Relaxed point defects in La3Zn3SbAs2O3 (C2/m)

Each is one defect in a periodic cell, named by the atoms that it adds and removes. Nearby atoms may have rearranged, and its site needn't be the most stable one. Unless it was free, the lattice is the bulk crystal's, which may come from another functional.

La in place of one Sb atom (As12La19O18Sb5Zn18, charge +5, atomic moments summing to 0.3 μB), loosely relaxed in r2SCAN:
72
Lattice="0 -12.4676 0 10.8067 -6.2338 0.0354 1.2373 -6.2338 10.8737" pbc="T T T"
O 8.423 -14.548 0.839
O 4.754 -12.471 0.848
O 8.427 -10.404 0.838
O 1.161 -10.455 0.861
O 4.772 -8.352 0.88
O 1.171 -6.244 0.86
O 8.429 -6.238 0.908
O 4.771 -4.122 0.885
O 1.172 -2.023 0.863
La 2.432 -12.472 1.331
La 9.599 -12.478 1.37
La 9.565 -16.62 1.467
La 5.984 -14.564 1.474
La 5.99 -10.376 1.471
La 2.376 -8.352 1.464
La 9.57 -8.328 1.473
La 5.989 -6.241 1.49
La 2.378 -4.133 1.47
As 10.674 -14.555 3.639
As 10.657 -10.416 3.625
As 7.189 -8.335 3.628
As 7.174 -16.592 3.65
As 3.523 -14.521 3.685
Sb 7.258 -12.466 3.689
As 3.534 -10.419 3.688
Sb 3.553 -6.245 3.725
Zn 8.214 -18.697 4.32
Zn 0.985 -6.243 4.308
Zn 4.801 -12.477 4.397
Zn 4.864 -16.577 4.561
Zn 8.392 -14.674 4.592
Zn 8.388 -10.268 4.583
Zn 4.892 -8.373 4.55
Zn 1.564 -15.504 4.7
Zn 1.668 -9.309 4.764
La 1.567 -12.412 4.975
Zn 7.152 -16.493 6.318
Zn 7.178 -8.461 6.301
Zn 10.619 -14.547 6.381
Zn 7.391 -12.478 6.41
Zn 10.627 -10.395 6.385
Zn 3.763 -6.227 6.443
Zn 3.665 -14.685 6.465
Zn 3.681 -10.237 6.521
Sb 8.451 -18.707 6.923
As 1.24 -14.603 7.085
Sb 4.848 -12.468 7.09
As 1.248 -10.318 7.13
Sb 1.224 -6.242 7.069
As 4.864 -16.636 7.195
As 8.375 -14.558 7.225
As 8.376 -10.404 7.22
As 4.891 -8.28 7.186
Zn 10.875 -18.704 7.614
La 6.052 -18.694 9.347
La 9.554 -20.903 9.376
La 2.42 -16.625 9.356
La 9.564 -16.5 9.378
La 6.032 -14.562 9.401
La 2.551 -12.466 9.431
La 9.6 -12.468 9.392
La 6.033 -10.366 9.407
La 2.423 -8.305 9.366
O 10.873 -18.705 9.722
O 3.655 -18.696 9.919
O 10.808 -22.862 9.985
O 7.235 -20.777 9.989
O 7.238 -16.621 9.988
O 3.608 -14.562 9.988
O 10.808 -14.542 9.994
O 7.212 -12.465 10.01
O 3.612 -10.373 9.993

La in place of one Sb atom (As12La19O18Sb5Zn18, charge -1, atomic moments summing to 0.5 μB), loosely relaxed in r2SCAN:
72
Lattice="0 -12.4676 0 10.8067 -6.2338 0.0354 1.2373 -6.2338 10.8737" pbc="T T T"
O 4.805 -12.377 0.838
O 1.176 -10.336 0.829
O 8.405 -14.546 0.876
O 8.337 -10.315 0.88
O 4.753 -8.242 0.878
O 1.181 -6.18 0.913
O 8.331 -6.177 0.859
O 4.792 -4.117 0.877
O 1.123 -1.932 1.012
La 2.465 -12.345 1.429
La 9.561 -16.604 1.469
La 5.995 -14.522 1.489
La 9.56 -12.445 1.52
La 5.954 -10.304 1.514
La 2.354 -8.285 1.488
La 9.466 -8.28 1.493
La 5.984 -6.181 1.496
La 2.381 -4.081 1.518
As 3.683 -14.463 3.546
As 7.282 -16.65 3.679
As 10.747 -14.8 3.743
Sb 7.157 -12.436 3.749
As 10.65 -10.503 3.668
As 3.392 -10.336 3.718
As 7.166 -8.238 3.695
Sb 3.567 -6.187 3.787
Zn 9.015 -18.627 4.073
Zn 0.796 -10.981 4.226
La 0.874 -14.043 4.344
Zn 0.905 -6.446 4.317
Zn 4.615 -12.346 4.358
Zn 4.979 -16.425 4.457
Zn 8.414 -14.618 4.486
Zn 8.344 -10.245 4.524
Zn 4.846 -8.476 4.493
Zn 2.221 -4.183 5.194
Zn 7.224 -16.485 6.294
Zn 10.772 -14.712 6.324
Zn 3.444 -10.208 6.307
Zn 7.17 -8.298 6.27
Zn 3.482 -14.663 6.353
Zn 11.019 -18.283 6.493
Zn 7.332 -12.412 6.494
Zn 10.76 -10.148 6.543
Zn 3.817 -6.216 6.56
Sb 8.485 -18.638 7.048
Sb 4.757 -12.423 7.097
Sb 1.193 -6.205 7.067
As 4.889 -16.547 7.166
As 8.444 -14.5 7.19
As 8.408 -10.299 7.194
As 4.861 -8.315 7.194
As 1.177 -14.296 7.318
As 1.281 -10.179 7.472
La 6.046 -18.621 9.349
La 2.419 -16.509 9.348
La 9.618 -20.701 9.389
La 9.619 -16.536 9.382
La 6.009 -14.493 9.369
La 9.571 -12.398 9.363
La 2.373 -12.341 9.431
La 6.016 -10.303 9.381
La 2.416 -8.208 9.455
O 10.823 -22.811 9.975
O 7.215 -20.721 9.993
O 3.643 -18.597 9.952
O 7.181 -16.529 9.997
O 3.6 -14.491 10.003
O 10.794 -14.424 10.04
O 7.194 -12.406 9.982
O 10.786 -18.625 10.076
O 3.615 -10.245 10.069

La in place of one Sb atom (As12La19O18Sb5Zn18, charge -3, atomic moments summing to 0.4 μB), loosely relaxed in r2SCAN:
72
Lattice="0 -12.4676 0 10.8067 -6.2338 0.0354 1.2373 -6.2338 10.8737" pbc="T T T"
O 4.846 -12.379 0.842
O 1.184 -10.301 0.789
O 8.393 -14.551 0.883
O 8.245 -10.318 0.89
O 4.768 -8.213 0.898
O 1.226 -6.25 0.921
O 8.321 -6.157 0.873
O 4.817 -4.13 0.897
O 1.161 -1.849 1.058
La 2.464 -12.333 1.431
La 9.574 -16.608 1.469
La 6.003 -14.522 1.493
La 9.577 -12.398 1.516
La 5.945 -10.297 1.527
La 2.365 -8.281 1.477
La 9.505 -8.33 1.494
La 5.991 -6.174 1.507
La 2.327 -4.09 1.521
As 3.701 -14.456 3.53
As 7.311 -16.681 3.718
As 10.778 -14.811 3.739
As 10.673 -10.468 3.689
As 3.407 -10.318 3.726
As 7.218 -8.195 3.731
Sb 7.183 -12.435 3.758
Sb 3.581 -6.186 3.803
Zn 0.757 -11.131 3.975
Zn 9.109 -18.652 4.113
La 0.918 -14.059 4.341
Zn 4.631 -12.342 4.343
Zn 0.912 -6.441 4.297
Zn 4.982 -16.404 4.442
Zn 8.438 -14.628 4.473
Zn 8.362 -10.231 4.529
Zn 4.887 -8.493 4.465
Zn 2.215 -4.198 5.201
Zn 10.912 -18.217 6.335
Zn 7.213 -16.486 6.316
Zn 10.772 -14.72 6.308
Zn 3.408 -10.207 6.293
Zn 7.178 -8.25 6.293
Zn 3.443 -14.698 6.367
Zn 7.318 -12.413 6.497
Zn 10.761 -10.128 6.561
Zn 3.814 -6.239 6.572
Sb 4.732 -12.437 7.074
Sb 1.185 -6.212 7.056
Sb 8.448 -18.606 7.174
As 4.874 -16.553 7.174
As 8.443 -14.498 7.195
As 8.399 -10.293 7.191
As 4.852 -8.336 7.197
As 1.142 -14.267 7.29
As 1.25 -10.193 7.455
La 2.411 -16.502 9.326
La 9.609 -20.7 9.403
La 6.038 -18.623 9.371
La 9.65 -16.557 9.406
La 6.002 -14.491 9.38
La 9.573 -12.394 9.377
La 2.343 -12.302 9.434
La 6.004 -10.309 9.4
La 2.38 -8.249 9.486
O 3.616 -18.598 9.944
O 10.82 -22.821 9.976
O 7.188 -20.742 10.005
O 7.134 -16.502 10.006
O 3.624 -14.498 9.986
O 10.766 -14.368 10.039
O 7.199 -12.407 9.983
O 10.766 -18.679 10.079
O 3.685 -10.259 10.07

La in place of one Sb atom (As12La19O18Sb5Zn18, charge -5, atomic moments summing to 0.4 μB), loosely relaxed in r2SCAN:
72
Lattice="0 -12.4676 0 10.8067 -6.2338 0.0354 1.2373 -6.2338 10.8737" pbc="T T T"
O 5.73 -12.472 0.726
O 0.942 -10.197 0.81
O 0.953 -2.277 0.803
O 8.485 -14.547 0.943
O 8.495 -10.403 0.937
O 4.733 -8.189 0.882
O 1.157 -6.235 0.888
O 8.18 -6.235 0.92
O 4.739 -4.273 0.879
La 1.742 -12.47 1.329
La 2.374 -4.145 1.445
La 9.453 -16.672 1.493
La 6.095 -14.622 1.506
La 9.653 -12.47 1.498
La 6.104 -10.328 1.505
La 2.374 -8.329 1.45
La 9.45 -8.269 1.491
La 5.908 -6.239 1.543
As 3.553 -14.162 2.895
As 3.565 -10.766 2.882
As 7.034 -16.632 3.814
As 10.883 -14.746 3.816
Sb 7.501 -12.471 3.821
As 10.878 -10.184 3.808
As 7.066 -8.301 3.796
Sb 3.563 -6.222 3.928
Zn 10.011 -18.746 4.129
Zn 4.973 -12.469 4.059
Zn 4.582 -16.211 4.212
Zn 4.603 -8.703 4.181
Zn 0.939 -6.233 4.363
Zn 2.226 -15.512 4.574
Zn 8.465 -14.813 4.621
Zn 8.47 -10.143 4.615
Zn 2.252 -9.4 4.581
La 2.124 -12.451 5.011
Zn 6.969 -16.58 6.344
Zn 6.989 -8.363 6.325
Zn 10.737 -14.743 6.448
Zn 10.743 -10.194 6.447
Zn 3.475 -14.897 6.526
Zn 7.372 -12.462 6.502
Zn 3.478 -10.029 6.54
Zn 10.519 -18.708 6.553
Zn 3.799 -6.233 6.582
Sb 4.704 -12.468 6.877
Sb 1.146 -6.238 7.111
As 8.36 -14.602 7.217
As 8.367 -10.337 7.217
Sb 8.129 -18.705 7.323
As 1.088 -14.483 7.419
As 1.08 -10.465 7.409
As 4.794 -16.66 7.524
As 4.814 -8.275 7.512
La 2.29 -16.548 9.348
La 2.286 -8.368 9.349
La 9.557 -20.762 9.427
La 9.556 -16.631 9.422
La 5.977 -14.529 9.386
La 2.326 -12.461 9.351
La 9.535 -12.462 9.405
La 5.979 -10.396 9.382
La 5.962 -18.707 9.615
O 7.162 -12.464 9.95
O 10.604 -22.859 10.01
O 7.228 -21.003 10.041
O 3.523 -18.707 10.04
O 7.241 -16.38 10.046
O 3.577 -14.497 9.998
O 10.609 -14.544 10.003
O 3.585 -10.432 9.99
O 10.792 -18.702 10.081

La in place of one Zn atom (As12La19O18Sb6Zn17, charge +1), loosely relaxed in r2SCAN:
72
Lattice="0 -12.4676 0 10.8067 -6.2338 0.0354 1.2373 -6.2338 10.8737" pbc="T T T"
O 1.21 -10.399 0.849
O 8.404 -14.563 0.887
O 8.402 -10.379 0.887
O 4.825 -8.323 0.88
O 1.193 -6.234 0.864
O 8.418 -6.234 0.912
O 4.83 -4.152 0.886
O 1.207 -2.07 0.851
O 4.776 -12.46 1.061
La 2.349 -12.469 1.406
La 9.606 -16.614 1.513
La 6.038 -14.618 1.503
La 9.654 -12.467 1.472
La 6.039 -10.333 1.496
La 2.368 -8.291 1.459
La 9.602 -8.325 1.513
La 6.03 -6.241 1.509
La 2.372 -4.173 1.468
As 7.202 -16.627 3.697
As 3.468 -14.901 3.691
As 10.763 -14.554 3.682
Sb 7.455 -12.482 3.748
As 10.77 -10.375 3.669
As 3.442 -9.99 3.7
As 7.199 -8.325 3.693
Sb 10.867 -18.698 3.78
Sb 3.605 -6.226 3.757
La 4.54 -12.428 4.263
Zn 8.303 -18.716 4.402
Zn 1.041 -6.234 4.382
Zn 4.927 -16.64 4.623
Zn 1.188 -14.7 4.564
Zn 8.515 -14.738 4.589
Zn 1.179 -10.235 4.569
Zn 8.515 -10.219 4.585
Zn 4.931 -8.285 4.627
Zn 7.201 -16.514 6.38
Zn 3.556 -14.748 6.382
Zn 10.773 -14.626 6.362
Zn 7.366 -12.471 6.445
Zn 10.78 -10.308 6.362
Zn 3.543 -10.175 6.391
Zn 7.203 -8.426 6.377
Zn 11 -18.7 6.52
Zn 3.8 -6.235 6.49
Sb 8.445 -18.707 7.134
Sb 1.246 -6.24 7.107
As 1.239 -14.586 7.2
As 8.454 -14.555 7.222
Sb 4.815 -12.466 7.232
As 1.232 -10.353 7.211
As 8.458 -10.39 7.218
As 4.889 -16.628 7.252
As 4.895 -8.314 7.256
La 9.654 -20.794 9.398
La 2.438 -16.591 9.355
La 9.652 -16.597 9.395
La 6.055 -14.559 9.414
La 2.396 -12.459 9.376
La 9.633 -12.461 9.415
La 6.06 -10.364 9.424
La 2.437 -8.331 9.356
La 6.042 -18.698 9.451
O 10.835 -22.848 10.024
O 7.231 -20.756 10.037
O 3.656 -18.697 9.979
O 10.843 -18.699 9.986
O 7.229 -16.637 10.036
O 3.628 -14.536 9.974
O 10.834 -14.546 10.026
O 7.25 -12.465 10.016
O 3.63 -10.385 9.98

Zn in place of one O atom (As12La18O17Sb6Zn19, charge +2), loosely relaxed in r2SCAN:
72
Lattice="0 -12.4676 0 10.8067 -6.2338 0.0354 1.2373 -6.2338 10.8737" pbc="T T T"
O 1.14 -10.408 0.825
O 1.141 -6.22 0.841
O 8.417 -14.549 0.85
O 4.815 -12.523 0.86
O 8.456 -10.424 0.85
O 8.446 -6.2 0.867
O 4.812 -4.103 0.855
O 1.2 -2.076 0.855
La 2.402 -12.478 1.446
La 9.59 -16.609 1.485
La 5.996 -14.555 1.464
La 9.607 -12.476 1.47
La 6.167 -10.653 1.465
La 2.059 -8.326 1.472
La 9.606 -8.322 1.492
La 6.164 -5.952 1.493
La 2.375 -4.124 1.461
Zn 4.793 -8.322 2.386
As 3.555 -14.553 3.644
Sb 10.803 -18.688 3.749
As 7.19 -16.554 3.699
As 10.725 -14.56 3.717
As 3.591 -10.308 3.666
As 10.761 -10.341 3.675
As 7.112 -8.317 3.658
Sb 3.595 -6.242 3.738
Sb 7.223 -12.512 3.801
Zn 0.993 -6.221 4.348
Zn 8.244 -18.677 4.379
Zn 4.655 -12.464 4.353
Zn 4.868 -16.484 4.508
Zn 1.243 -14.64 4.509
Zn 1.234 -10.264 4.503
Zn 8.439 -10.295 4.525
Zn 8.458 -14.665 4.63
Zn 4.857 -8.403 4.876
Zn 3.579 -14.667 6.291
Zn 10.801 -10.263 6.33
Zn 7.204 -16.523 6.372
Zn 10.8 -14.662 6.376
Zn 3.586 -10.308 6.361
Zn 7.206 -8.425 6.376
Zn 11.017 -18.726 6.473
Zn 7.411 -12.481 6.524
Zn 3.803 -6.239 6.483
Sb 8.455 -18.711 7.098
Sb 4.851 -12.491 7.089
Sb 1.251 -6.241 7.063
As 4.881 -16.609 7.161
As 1.287 -14.575 7.176
As 8.48 -14.582 7.243
As 1.272 -10.386 7.159
As 8.479 -10.379 7.179
As 4.876 -8.343 7.297
La 2.449 -16.617 9.321
La 9.683 -16.603 9.349
La 2.418 -12.443 9.332
La 9.658 -20.796 9.353
La 6.019 -18.698 9.365
La 6.043 -14.566 9.358
La 9.643 -12.469 9.363
La 6.045 -10.373 9.361
La 2.435 -8.323 9.365
O 10.838 -22.86 9.979
O 7.237 -20.782 9.968
O 3.638 -18.692 9.965
O 10.848 -18.697 9.963
O 7.206 -16.569 10.029
O 3.701 -14.553 10.03
O 10.844 -14.542 10.008
O 7.212 -12.519 10.038
O 3.632 -10.389 9.984

Zn in place of one O atom (As12La18O17Sb6Zn19, charge -2), loosely relaxed in r2SCAN:
72
Lattice="0 -12.4676 0 10.8067 -6.2338 0.0354 1.2373 -6.2338 10.8737" pbc="T T T"
O 8.401 -14.555 0.914
O 4.782 -12.539 0.916
O 1.11 -10.532 0.863
O 8.443 -10.434 0.903
O 1.05 -6.166 0.887
O 8.599 -6.214 0.897
O 4.773 -3.943 0.891
O 1.22 -2.09 0.887
Zn 4.677 -8.004 1.206
La 6.286 -5.804 1.434
La 9.598 -16.599 1.518
La 6 -14.509 1.521
La 2.404 -12.5 1.472
La 9.571 -12.469 1.519
La 6.076 -10.549 1.518
La 1.955 -8.37 1.453
La 9.596 -8.347 1.499
La 2.421 -4.196 1.46
As 7.19 -8.335 3.642
Sb 3.704 -6.358 3.617
As 3.568 -14.619 3.713
As 3.538 -10.421 3.706
As 10.812 -10.394 3.675
Sb 10.799 -18.713 3.782
As 7.212 -16.531 3.803
As 10.717 -14.577 3.815
Sb 7.185 -12.448 3.862
Zn 1.129 -6.258 4.312
Zn 8.243 -18.713 4.407
Zn 4.604 -12.505 4.442
Zn 4.847 -16.595 4.493
Zn 1.241 -14.672 4.535
Zn 4.904 -8.542 4.503
Zn 1.239 -10.308 4.572
Zn 8.499 -10.244 4.558
Zn 8.434 -14.595 4.692
Zn 3.588 -14.669 6.341
Zn 3.577 -10.308 6.342
Zn 10.804 -10.307 6.33
Zn 7.218 -8.421 6.271
Zn 7.197 -16.5 6.414
Zn 10.78 -14.67 6.436
Zn 3.843 -6.28 6.363
Zn 10.998 -18.716 6.504
Zn 7.399 -12.45 6.586
Sb 1.291 -6.256 7.041
Sb 8.447 -18.707 7.131
As 4.858 -16.634 7.203
As 1.262 -14.588 7.168
Sb 4.841 -12.493 7.199
As 1.258 -10.399 7.225
As 8.5 -10.358 7.187
As 4.894 -8.357 7.162
As 8.465 -14.556 7.346
La 2.416 -16.652 9.349
La 5.997 -14.644 9.322
La 9.646 -20.793 9.406
La 6.016 -18.708 9.39
La 9.622 -16.595 9.417
La 2.418 -12.463 9.395
La 9.702 -12.471 9.387
La 6.053 -10.326 9.386
La 2.461 -8.346 9.38
O 10.848 -22.81 10.006
O 7.267 -20.721 10.001
O 3.646 -18.767 9.976
O 10.793 -18.72 10.014
O 7.252 -16.767 10.019
O 3.277 -14.608 9.995
O 10.912 -14.594 10.017
O 7.552 -11.957 10.01
O 3.593 -10.349 9.991

Zn in place of one O atom (As12La18O17Sb6Zn19, charge -4), loosely relaxed in r2SCAN:
72
Lattice="0 -12.4676 0 10.8067 -6.2338 0.0354 1.2373 -6.2338 10.8737" pbc="T T T"
Zn 4.893 -12.393 0.758
O 8.574 -14.6 0.948
O 1.089 -10.336 0.897
O 1.217 -6.233 0.943
O 1.106 -2.16 0.9
O 8.632 -10.359 0.973
O 4.713 -8.109 0.97
O 8.389 -6.242 0.96
O 4.743 -4.312 0.953
La 2.202 -12.474 1.401
La 9.598 -16.625 1.539
La 6.108 -14.768 1.486
La 9.614 -12.483 1.522
La 6.174 -10.102 1.522
La 2.4 -8.368 1.51
La 9.615 -8.312 1.548
La 5.997 -6.227 1.546
La 2.396 -4.121 1.507
Zn 4.705 -12.452 3.248
As 3.585 -14.567 3.71
As 10.778 -14.567 3.72
As 3.574 -10.344 3.716
As 10.782 -10.337 3.725
As 7.185 -16.603 3.774
Sb 7.231 -12.455 3.77
As 7.195 -8.272 3.804
Sb 3.575 -6.215 3.809
Sb 10.81 -18.68 3.863
Zn 1.002 -6.223 4.411
Zn 8.27 -18.665 4.503
Zn 4.844 -16.493 4.546
Zn 4.833 -8.417 4.523
Zn 1.285 -14.652 4.56
Zn 8.462 -14.62 4.597
Zn 1.278 -10.252 4.554
Zn 8.462 -10.293 4.593
Zn 3.594 -14.581 6.27
Zn 3.585 -10.413 6.26
Zn 7.159 -16.511 6.434
Zn 10.77 -14.695 6.361
Zn 7.338 -12.477 6.436
Zn 10.774 -10.272 6.358
Zn 7.161 -8.448 6.438
Zn 3.713 -6.252 6.467
Zn 11.008 -18.725 6.591
Sb 1.172 -6.255 7.117
Sb 8.443 -18.714 7.219
As 4.812 -16.587 7.222
As 1.274 -14.594 7.213
As 8.461 -14.572 7.195
Sb 4.837 -12.494 7.156
As 1.265 -10.387 7.212
As 8.466 -10.397 7.199
As 4.795 -8.416 7.192
La 5.833 -18.769 8.959
La 9.667 -20.802 9.444
La 2.435 -16.596 9.392
La 6.014 -14.519 9.448
La 2.444 -12.473 9.433
La 6.013 -10.425 9.426
La 2.42 -8.356 9.388
La 9.698 -16.602 9.462
La 9.594 -12.479 9.46
O 3.225 -18.724 9.913
O 10.817 -22.919 10.039
O 10.919 -18.719 10.031
O 3.559 -14.51 10.03
O 10.846 -14.49 10.041
O 7.264 -12.449 10.033
O 3.585 -10.439 10.025
O 7.558 -21.362 10.08
O 7.704 -15.821 10.181

Zn in place of one O atom (As12La18O17Sb6Zn19, charge -1, atomic moments summing to 0.4 μB), relaxed in r2SCAN:
72
Lattice="0 -12.4676 0 10.8067 -6.2338 0.0354 1.2373 -6.2338 10.8737" pbc="T T T"
O 1.137 -10.528 0.841
O 8.41 -14.544 0.895
O 4.791 -12.536 0.905
O 8.419 -10.44 0.885
O 1.088 -6.185 0.858
O 8.585 -6.226 0.867
O 4.759 -3.964 0.865
O 1.216 -2.09 0.869
La 6.314 -5.761 1.424
La 9.595 -16.579 1.504
La 6.001 -14.521 1.509
La 2.399 -12.507 1.471
La 9.584 -12.477 1.506
La 6.081 -10.573 1.546
La 1.948 -8.388 1.471
La 9.591 -8.34 1.49
Zn 4.727 -8.022 1.538
La 2.405 -4.173 1.453
As 7.153 -8.329 3.629
Sb 3.688 -6.333 3.606
As 3.563 -14.605 3.701
As 3.536 -10.417 3.704
As 10.793 -10.381 3.674
Sb 10.784 -18.71 3.779
As 7.214 -16.526 3.802
As 10.719 -14.581 3.812
Sb 7.193 -12.468 3.853
Zn 1.102 -6.252 4.301
Zn 8.224 -18.714 4.4
Zn 4.606 -12.501 4.44
Zn 4.852 -16.569 4.497
Zn 1.239 -14.661 4.521
Zn 8.472 -10.251 4.546
Zn 1.237 -10.313 4.569
Zn 4.873 -8.532 4.557
Zn 8.445 -14.608 4.703
Zn 3.592 -14.673 6.329
Zn 3.569 -10.329 6.349
Zn 10.814 -10.302 6.326
Zn 7.221 -8.42 6.274
Zn 7.198 -16.493 6.415
Zn 10.769 -14.675 6.434
Zn 3.852 -6.281 6.377
Zn 10.995 -18.724 6.499
Zn 7.401 -12.454 6.583
Sb 1.296 -6.262 7.025
Sb 8.446 -18.704 7.133
As 4.864 -16.632 7.185
As 1.275 -14.586 7.177
Sb 4.85 -12.502 7.193
As 1.252 -10.404 7.228
As 8.507 -10.358 7.183
As 4.894 -8.366 7.167
As 8.456 -14.555 7.349
La 2.43 -16.652 9.335
La 9.653 -20.788 9.388
La 6.016 -18.709 9.382
La 9.634 -16.594 9.405
La 5.966 -14.615 9.438
La 2.414 -12.456 9.372
La 9.691 -12.453 9.365
La 6.065 -10.324 9.361
La 2.454 -8.349 9.363
O 10.859 -22.813 9.988
O 7.256 -20.726 9.985
O 3.652 -18.747 9.966
O 10.813 -18.702 10
O 7.149 -16.656 10.048
O 3.511 -14.637 10.004
O 10.894 -14.603 10.009
O 7.476 -12.088 9.994
O 3.593 -10.372 9.976

Zn in place of one O atom (As12La18O17Sb6Zn19, charge -3, atomic moments summing to 0.5 μB), loosely relaxed in r2SCAN:
72
Lattice="0 -12.4676 0 10.8067 -6.2338 0.0354 1.2373 -6.2338 10.8737" pbc="T T T"
Zn 4.97 -12.311 0.837
O 8.539 -14.624 0.934
O 1.093 -10.367 0.881
O 1.217 -6.24 0.927
O 4.74 -4.28 0.938
O 1.139 -2.147 0.891
O 8.659 -10.352 0.966
O 4.714 -8.095 0.966
O 8.388 -6.248 0.956
La 2.195 -12.466 1.421
La 9.595 -16.639 1.536
La 6.124 -14.792 1.492
La 9.607 -12.493 1.508
La 6.216 -10.014 1.521
La 2.398 -8.372 1.498
La 9.632 -8.307 1.548
La 5.997 -6.209 1.541
La 2.383 -4.149 1.506
Zn 4.67 -12.479 3.378
As 3.564 -14.603 3.721
As 10.772 -14.565 3.708
Sb 7.215 -12.436 3.725
As 3.555 -10.354 3.696
As 10.775 -10.348 3.725
As 7.188 -16.6 3.778
As 7.205 -8.249 3.811
Sb 3.576 -6.229 3.805
Sb 10.811 -18.686 3.872
Zn 1.006 -6.229 4.405
Zn 8.278 -18.653 4.525
Zn 4.843 -8.433 4.508
Zn 4.852 -16.514 4.562
Zn 1.266 -14.662 4.578
Zn 8.455 -14.603 4.584
Zn 1.257 -10.252 4.56
Zn 8.456 -10.277 4.579
Zn 3.589 -14.613 6.292
Zn 3.565 -10.406 6.252
Zn 7.164 -16.512 6.436
Zn 10.768 -14.686 6.355
Zn 7.322 -12.485 6.41
Zn 10.768 -10.284 6.36
Zn 7.163 -8.443 6.446
Zn 3.722 -6.259 6.466
Zn 11.001 -18.73 6.598
Sb 4.821 -12.501 7.133
Sb 1.183 -6.256 7.12
Sb 8.432 -18.709 7.238
As 4.829 -16.613 7.248
As 1.265 -14.606 7.227
As 8.457 -14.564 7.175
As 1.254 -10.384 7.212
As 8.452 -10.411 7.186
As 4.796 -8.419 7.181
La 5.803 -18.811 9.036
La 9.646 -20.815 9.439
La 2.442 -16.609 9.386
La 6.015 -14.507 9.437
La 2.438 -12.481 9.419
La 6.016 -10.444 9.398
La 2.409 -8.368 9.375
La 9.708 -16.598 9.459
La 9.594 -12.494 9.451
O 3.367 -18.758 9.911
O 10.813 -22.928 10.033
O 10.906 -18.736 10.026
O 3.556 -14.527 10.02
O 10.87 -14.484 10.038
O 7.255 -12.431 10.025
O 3.586 -10.426 10.018
O 7.46 -21.262 10.051
O 7.75 -15.737 10.197

Zn in place of one As atom (As11La18O18Sb6Zn19, charge +1), loosely relaxed in r2SCAN:
72
Lattice="0 -12.4676 0 10.8067 -6.2338 0.0354 1.2373 -6.2338 10.8737" pbc="T T T"
O 8.468 -14.559 0.907
O 4.785 -12.482 0.921
O 1.192 -10.366 0.875
O 8.396 -10.384 0.9
O 4.813 -8.33 0.892
O 1.225 -6.195 0.851
O 8.422 -6.199 0.897
O 4.836 -4.134 0.883
O 1.206 -2.057 0.861
La 9.595 -16.613 1.474
La 6.001 -14.561 1.504
La 2.401 -12.466 1.481
La 9.648 -12.431 1.458
La 5.989 -10.387 1.517
La 2.398 -8.298 1.473
La 9.584 -8.307 1.492
La 6.032 -6.229 1.473
La 2.411 -4.112 1.468
As 7.217 -16.577 3.722
As 3.592 -14.532 3.672
As 3.504 -10.329 3.74
As 10.759 -10.266 3.663
As 7.154 -8.351 3.684
Sb 3.698 -6.192 3.713
Sb 10.786 -18.67 3.793
Sb 7.311 -12.53 3.818
Zn 10.866 -14.412 3.906
Zn 1.183 -6.019 4.204
Zn 8.216 -18.726 4.405
Zn 4.674 -12.459 4.419
Zn 4.887 -16.467 4.558
Zn 1.292 -14.631 4.558
Zn 8.457 -10.281 4.567
Zn 4.85 -8.42 4.569
Zn 1.212 -10.36 4.719
Zn 8.512 -14.761 4.774
Zn 10.602 -14.895 6.349
Zn 3.592 -14.665 6.342
Zn 7.138 -16.557 6.395
Zn 3.579 -10.281 6.395
Zn 10.784 -10.332 6.355
Zn 7.185 -8.44 6.351
Zn 10.991 -18.761 6.534
Zn 7.393 -12.485 6.54
Zn 3.751 -6.276 6.462
Sb 1.138 -6.4 6.885
Sb 8.434 -18.723 7.135
Sb 4.836 -12.482 7.13
As 4.817 -16.647 7.202
As 1.268 -14.624 7.178
As 8.47 -10.386 7.22
As 4.873 -8.342 7.215
As 1.246 -10.435 7.279
As 8.379 -14.608 7.37
La 9.655 -20.789 9.399
La 6.026 -18.706 9.415
La 2.439 -16.623 9.369
La 9.626 -16.609 9.411
La 6.03 -14.577 9.413
La 2.428 -12.473 9.388
La 9.623 -12.475 9.382
La 6.055 -10.367 9.392
La 2.447 -8.316 9.372
O 10.856 -22.877 9.997
O 7.26 -20.771 10.026
O 3.613 -18.688 9.979
O 10.845 -18.714 10.002
O 7.197 -16.653 10.046
O 3.607 -14.568 9.996
O 10.836 -14.535 10.027
O 7.243 -12.46 10.003
O 3.644 -10.353 9.989
